Relaxed point defects in Zr3TiN4 (R-3m)

Each is one defect in a periodic cell, named by the atoms that it adds and removes. Nearby atoms may have rearranged, and its site needn't be the most stable one. Unless it was free, the lattice is the bulk crystal's, which may come from another functional.

One interstitial He atom (HeN12Ti3Zr9), relaxed in r2SCAN with the lattice free:
25
Lattice="0 5.5726 -0.0066 -4.8266 -13.9314 0.0164 0 -1.8699 10.4856" pbc="T T T"
Zr -3.217 -5.585 0.006
N -1.609 -0.935 1.342
N -4.825 -12.081 1.355
N -3.217 -9.297 1.352
Zr -3.217 -7.451 2.705
Zr -1.591 -4.646 2.696
Zr -0.017 3.713 2.687
N -3.217 -5.573 3.834
N -1.608 -2.796 4.028
N 0 -0.01 4.025
Ti -3.217 -9.089 5.192
Ti -1.415 -1.045 5.197
Ti -0.193 1.742 5.194
He -3.217 -5.593 5.807
N -3.217 -7.552 6.483
N -1.52 -4.611 6.482
N -0.088 3.747 6.472
Zr -1.613 -2.805 7.847
Zr -4.821 -13.95 7.86
Zr -3.217 -5.588 7.868
N -4.81 -12.095 9.144
N -3.217 -9.303 9.143
N -1.624 -0.95 9.131
Zr -1.61 -4.663 10.447
Zr -4.824 -10.235 10.453

One interstitial Ni atom (N36NiTi9Zr27), relaxed in r2SCAN with the lattice free:
73
Lattice="4.8061 -0.9297 -10.4541 0 -9.2708 -10.4564 0 -1.8595 -20.9082" pbc="T T T"
N 3.222 -11.118 -35.368
Zr 3.224 -9.276 -34.047
N 1.604 -10.174 -32.688
N 3.191 -7.421 -32.707
N 4.791 -4.664 -32.695
Zr 1.604 -8.363 -31.358
Zr 3.222 -5.565 -31.373
N 3.197 -9.264 -30.015
N 4.795 -6.518 -30.037
Zr 4.791 -10.202 -28.708
Zr 1.604 -10.216 -28.645
Zr 3.219 -7.42 -28.645
N 1.604 -8.348 -27.337
N 3.224 -5.583 -27.344
Ti 3.507 -3.898 -26.212
Ti 0.028 -9.264 -26.12
Ti 3.18 -9.264 -26.12
Ti 1.604 -6.528 -26.127
Ti 4.789 -6.505 -26.145
N 1.604 -10.212 -24.955
N 4.792 -10.188 -24.914
N 0 -7.422 -24.946
N 3.208 -7.422 -24.946
N 1.604 -4.669 -24.922
Zr 1.604 -8.36 -23.624
Zr 4.79 -8.347 -23.593
Zr 0.01 -5.589 -23.593
Zr 3.198 -5.589 -23.593
Zr 1.604 -2.781 -23.37
N 0.006 -9.274 -22.261
N 3.202 -9.274 -22.261
N 1.604 -6.49 -22.257
N 3.222 -3.735 -22.241
Zr 0.005 -7.426 -20.929
Zr 3.203 -7.426 -20.929
Zr 1.604 -4.648 -20.881
Zr 4.792 -4.636 -20.919
Zr 3.223 -1.86 -20.904
N 1.604 -8.349 -19.563
N 3.219 -5.588 -19.583
N 1.604 -2.774 -19.57
Zr 3.223 -9.273 -18.254
Zr 1.604 -6.473 -18.26
Zr 0.012 -3.727 -18.256
Zr 3.196 -3.727 -18.256
Zr 4.795 -6.49 -18.191
N 0.01 -7.407 -16.893
N 3.198 -7.407 -16.893
N 4.79 -4.654 -16.89
N 1.604 -4.639 -16.896
N 0.015 -1.877 -16.89
N 3.192 -1.877 -16.89
Ti 4.506 -2.968 -15.758
Ti 1.604 -7.991 -15.741
Ti 3.225 -5.575 -15.691
Ti 1.604 -2.769 -15.691
N 1.604 -6.453 -14.474
N 0.031 -3.73 -14.472
N 3.177 -3.73 -14.472
Zr 1.604 -4.644 -13.171
Zr 0.012 -1.837 -13.143
Zr 3.196 -1.837 -13.143
N 0.016 -5.561 -11.798
N 1.604 -2.801 -11.802
Zr 1.604 -0.933 -10.455
Zr 4.791 -0.931 -10.45
N 0.01 -7.404 -9.106
N 1.604 -4.655 -9.116
N 0.012 -1.861 -9.102
N 3.196 -1.861 -9.102
Zr 1.604 -2.809 -7.792
N 1.604 -0.943 -6.673
Ni 1.604 -0.925 -4.809

One interstitial Al atom (AlN36Ti9Zr27), relaxed in r2SCAN with the lattice free:
73
Lattice="-4.8178 -8.3409 0.002 -9.6357 0 0 4.8178 -0.9242 -10.4792" pbc="T T T"
Zr -1.6 -6.467 -10.456
Zr 1.603 -6.467 -10.456
N -4.816 -4.691 -9.187
N -3.157 -1.804 -9.181
N 3.161 -1.804 -9.181
N -6.413 -7.404 -9.138
N -3.219 -7.404 -9.138
N 0.002 -7.404 -9.148
N -1.593 -4.623 -9.139
N 1.597 -4.623 -9.139
N 0.002 -1.832 -9.127
Zr -4.816 -2.77 -8.182
Zr -8.045 -8.301 -7.8
Zr -4.816 -8.32 -7.777
Zr -1.587 -8.301 -7.8
Zr 0.002 -5.55 -7.769
Zr -6.437 -5.547 -7.802
Zr -3.196 -5.547 -7.802
Zr -1.587 -2.794 -7.802
Zr 1.591 -2.794 -7.802
N -4.816 -6.529 -6.473
N -1.552 -0.885 -6.485
N 1.555 -0.885 -6.485
N -8.02 -6.475 -6.437
N -1.612 -6.475 -6.437
N 0.002 -3.684 -6.433
N -6.318 -3.63 -6.426
N -3.314 -3.63 -6.426
N -4.816 -1.04 -6.432
Al -4.816 -2.766 -5.734
Ti -8.092 -4.655 -5.259
Ti -1.54 -4.655 -5.259
Ti -6.427 -7.394 -5.238
Ti -3.205 -7.394 -5.238
Ti -9.634 -7.33 -5.232
Ti 0.002 -1.835 -5.218
Ti -4.816 -5.106 -5.117
Ti -6.851 -1.601 -5.135
Ti -2.781 -1.601 -5.135
N -11.258 -8.301 -4.031
N -8.01 -8.301 -4.031
N -4.816 -8.332 -3.998
N -9.634 -5.552 -4.043
N -6.439 -5.577 -4.014
N -3.193 -5.577 -4.014
N -8.063 -2.769 -4.02
N -1.569 -2.769 -4.02
N -4.816 -2.787 -3.95
Zr -11.253 -6.488 -2.72
Zr -8.015 -6.488 -2.72
Zr -4.816 -6.505 -2.651
Zr -9.634 -3.688 -2.731
Zr -6.449 -3.707 -2.661
Zr -3.183 -3.707 -2.661
Zr -8.029 -0.902 -2.66
Zr -4.816 -0.882 -2.678
Zr -1.603 -0.902 -2.66
N -9.634 -7.398 -1.36
N -11.241 -4.636 -1.367
N -8.027 -4.636 -1.367
N -4.816 -4.625 -1.366
N -9.634 -1.856 -1.366
N -6.413 -1.847 -1.37
N -3.219 -1.847 -1.37
N -12.829 -7.382 -1.325
N -6.439 -7.382 -1.325
Zr -4.816 -8.326 -0.046
Zr -9.634 -5.544 -0.024
Zr -8.018 -2.778 -0.022
Zr -4.816 -2.765 -0.02
Zr -1.614 -2.778 -0.022
Zr -6.423 0 -0.005
Zr -3.21 0 -0.005

One interstitial Zn atom (N36Ti9ZnZr27), relaxed in r2SCAN with the lattice free:
73
Lattice="-4.8204 -8.3449 -0.0021 -9.6408 0 0 4.8204 -0.9298 -10.4708" pbc="T T T"
Zr -8.031 -6.483 -10.46
Zr -1.606 -6.483 -10.46
N -4.819 -4.682 -9.164
N -3.176 -1.821 -9.161
N 3.179 -1.821 -9.161
N -6.414 -7.413 -9.136
N -3.223 -7.413 -9.136
N 0.002 -7.407 -9.139
N -1.598 -4.633 -9.133
N 1.602 -4.633 -9.133
N 0.002 -1.835 -9.132
Zr -4.819 -2.779 -8.099
Zr -8.045 -8.315 -7.806
Zr -4.819 -8.331 -7.779
Zr -1.593 -8.315 -7.806
Zr -6.44 -5.553 -7.806
Zr -3.197 -5.553 -7.806
Zr 0.002 -5.553 -7.765
Zr -1.589 -2.792 -7.805
Zr 1.593 -2.792 -7.805
N -4.819 -6.538 -6.475
N -6.42 -3.698 -6.459
N -3.217 -3.698 -6.459
N -4.819 -0.923 -6.461
N -1.554 -0.888 -6.479
N 1.558 -0.888 -6.479
N -8.025 -6.485 -6.445
N -1.613 -6.485 -6.445
N 0.002 -3.689 -6.434
Zn -4.819 -2.763 -5.657
Ti -8.072 -4.647 -5.262
Ti -1.566 -4.647 -5.262
Ti -9.639 -7.359 -5.234
Ti -6.437 -7.4 -5.236
Ti -3.201 -7.4 -5.236
Ti -4.819 -5.088 -5.154
Ti 0.002 -1.847 -5.224
Ti -6.836 -1.613 -5.16
Ti -2.801 -1.613 -5.16
N -11.266 -8.319 -4.034
N -8.012 -8.319 -4.034
N -4.819 -8.339 -4.013
N -9.639 -5.557 -4.043
N -6.432 -5.577 -4.021
N -3.205 -5.577 -4.021
N -8.058 -2.762 -4.024
N -1.579 -2.762 -4.024
N -4.819 -2.788 -3.801
Zr -11.255 -6.491 -2.727
Zr -8.023 -6.491 -2.727
Zr -4.819 -6.505 -2.659
Zr -9.639 -3.696 -2.734
Zr -6.458 -3.715 -2.661
Zr -3.179 -3.715 -2.661
Zr -8.037 -0.902 -2.662
Zr -4.819 -0.878 -2.675
Zr -1.6 -0.902 -2.662
N -9.639 -7.401 -1.36
N -11.244 -4.638 -1.365
N -8.034 -4.638 -1.365
N -4.819 -4.627 -1.363
N -9.639 -1.855 -1.36
N -6.418 -1.849 -1.368
N -3.219 -1.849 -1.368
N -12.841 -7.39 -1.333
N -6.438 -7.39 -1.333
Zr -11.252 -8.341 -0.003
Zr -8.027 -8.341 -0.003
Zr -4.819 -8.33 -0.036
Zr -9.639 -5.544 -0.025
Zr -8.029 -2.777 -0.012
Zr -4.819 -2.766 -0.016
Zr -1.608 -2.777 -0.012

One interstitial S atom (N36STi9Zr27), relaxed in r2SCAN with the lattice free:
73
Lattice="-4.8565 -8.403 0.0015 -9.7129 0 0 4.8565 -0.9319 -10.3945" pbc="T T T"
Zr -8.092 -6.534 -10.38
Zr -4.878 -6.546 -10.366
Zr -1.594 -6.546 -10.366
Zr -6.499 -3.764 -10.372
Zr 0.027 -3.764 -10.372
Zr 1.621 -0.933 -10.263
N -3.236 -7.185 -9.13
N -0.26 -2.007 -9.148
N 3.501 -2.007 -9.148
N -6.478 -7.472 -9
N 0.006 -7.472 -9
N -4.85 -4.666 -9.038
N -1.621 -4.666 -9.038
N 1.621 -4.675 -8.981
N -3.236 -1.878 -9.041
N 1.621 -0.943 -8.215
Zr -8.092 -8.427 -7.673
Zr -4.913 -8.372 -7.671
Zr -1.558 -8.372 -7.671
Zr -6.456 -5.593 -7.662
Zr -3.236 -5.585 -7.694
Zr -0.016 -5.593 -7.662
Zr 1.621 -2.872 -7.659
Zr -4.841 -2.804 -7.699
Zr -1.631 -2.804 -7.699
N -6.446 -3.767 -6.359
N -0.026 -3.767 -6.359
N -3.236 -3.735 -6.399
N -4.812 -0.937 -6.357
N -1.66 -0.937 -6.357
N -8.092 -6.542 -6.347
N -4.875 -6.5 -6.35
N -1.597 -6.5 -6.35
S 1.621 -0.932 -5.718
Ti -3.236 -7.071 -5.198
Ti -6.134 -2.057 -5.193
Ti -0.338 -2.057 -5.193
Ti -9.691 -7.467 -5.103
Ti -6.494 -7.467 -5.103
Ti -8.092 -4.698 -5.109
Ti -4.914 -4.693 -5.132
Ti -1.558 -4.693 -5.132
Ti -3.236 -1.811 -5.137
N -8.092 -8.413 -3.954
N -9.714 -5.608 -3.957
N -6.471 -5.608 -3.957
N -11.149 -8.317 -3.881
N -5.035 -8.317 -3.881
N -3.236 -5.535 -3.946
N -8.092 -2.991 -3.878
N -4.798 -2.83 -3.925
N -1.674 -2.83 -3.925
Zr -8.092 -0.925 -2.944
Zr -8.092 -6.538 -2.662
Zr -11.332 -6.516 -2.596
Zr -4.853 -6.516 -2.596
Zr -9.723 -3.76 -2.62
Zr -6.462 -3.76 -2.62
Zr -3.236 -3.755 -2.639
Zr -4.832 -0.936 -2.591
Zr -1.639 -0.936 -2.591
N -12.949 -7.542 -1.381
N -9.665 -1.855 -1.366
N -6.519 -1.855 -1.366
N -9.68 -7.485 -1.284
N -6.504 -7.485 -1.284
N -11.305 -4.66 -1.294
N -8.092 -4.67 -1.302
N -4.879 -4.66 -1.294
N -3.236 -1.837 -1.274
Zr -14.536 -8.394 -0.017
Zr -11.362 -8.394 -0.017
Zr -8.092 -2.786 -0.001
